Relaxed structures: R-3m NaInSe2(10-14) on Fm-3m CaS(100)

1 cell of NaInSe2(10-14) on 2 of CaS(100), with [1-210] along [011]; the film is strained by +1.0% and −3.0% in the plane and +0.8% along its normal. The learned potential PET-MAD placed the film on the substrate, for up to three pairs of terminations. DFT then relaxed up to 6 Å on each side of the interface, with the rest of the substrate held and the rest of the film rigid, and the same atoms of each slab alone.

The interface (14 Ca, 8 In, 8 Na, 14 S and 16 Se atoms), relaxed in r2SCAN+rVV10:
60
Lattice="4.0193 0 0 0 8.0386 0 0 0 53.76" pbc="T T F"
S 2.013 2.008 6.692
S 2.013 6.027 6.692
Ca 0.003 4.017 6.774
Ca 0.003 8.036 6.774
Ca 2.012 2.009 9.532
Ca 2.012 6.028 9.532
S 0.001 -0.001 9.567
S 0.001 4.019 9.567
Ca 0 0 12.39
S 2.01 2.01 12.39
Ca 0 4.019 12.39
S 2.01 6.029 12.39
S 0 0 15.232
Ca 2.01 2.01 15.232
S 0 4.019 15.232
Ca 2.01 6.029 15.232
Ca 0 0 18.074
S 2.01 2.01 18.074
Ca 0 4.019 18.074
S 2.01 6.029 18.074
Ca 2.01 2.012 20.907
S 0 4.034 20.904
Ca 2.01 6.032 20.911
S 0 8.03 20.907
Ca 0 0.042 23.727
S 2.01 2.01 23.711
Ca 0 3.993 23.725
S 2.01 6.047 23.812
Na 2.009 2.014 26.561
Se 0 4.145 26.629
In 2.01 5.97 26.599
Se 0 7.886 26.69
Se 2.01 6.051 29.416
Na 0 3.902 29.524
In 0 7.91 29.531
Se 2.01 1.755 29.601
Se 4.018 7.898 32.3
In 2.009 1.732 32.401
Na 2.009 5.753 32.404
Se 0.001 3.606 32.507
Se 2.009 1.713 35.191
In 4.019 3.585 35.292
Na 4.019 7.607 35.295
Se 2.01 5.46 35.398
Se 4.018 3.566 38.082
Na 2.009 1.421 38.185
In 2.009 5.439 38.183
Se 0.001 7.313 38.288
Se 2.009 5.419 40.973
Na 4.019 3.275 41.076
In 4.019 7.292 41.074
Se 2.01 1.127 41.179
Se 0.001 3.024 43.924
Se 0 7.281 43.861
In 2.01 1.105 43.974
Na 2.01 5.162 44.04
In 0.002 3.157 46.577
Se 2.009 1.222 46.736
Na 0.003 7.054 46.873
Se 2.013 4.872 47.092

The strained slab of R-3m NaInSe2(10-14) alone (8 In, 8 Na and 16 Se atoms), relaxed in r2SCAN+rVV10:
32
Lattice="4.0193 0 0 0 8.0386 0 0 0 34.56" pbc="T T F"
Se 0 4.207 6.922
Na 2.01 2.017 7.124
Se 0 7.845 7.27
In 2.01 5.915 7.438
Na 4.019 3.889 9.968
In 4.019 7.949 10.045
Se 2.009 1.777 10.144
Se 2.009 6.023 10.092
Se 4.018 7.928 12.848
In 2.009 1.762 12.949
Na 2.009 5.783 12.951
Se 0 3.636 13.054
Se 2.008 1.743 15.739
In 4.018 3.615 15.84
Na 4.018 7.636 15.842
Se 2.01 5.489 15.945
Se 4.018 3.596 18.629
Na 2.009 1.451 18.733
In 2.009 5.468 18.73
Se 0 7.343 18.836
Se 2.008 5.449 21.52
Na 4.018 3.304 21.624
In 4.018 7.322 21.621
Se 2.01 1.157 21.727
Se 4.019 7.311 24.409
In 2.01 1.135 24.522
Se 0 3.054 24.471
Na 2.009 5.192 24.587
In 0.001 3.187 27.125
Se 2.008 1.252 27.283
Na 0.002 7.084 27.421
Se 2.012 4.902 27.639
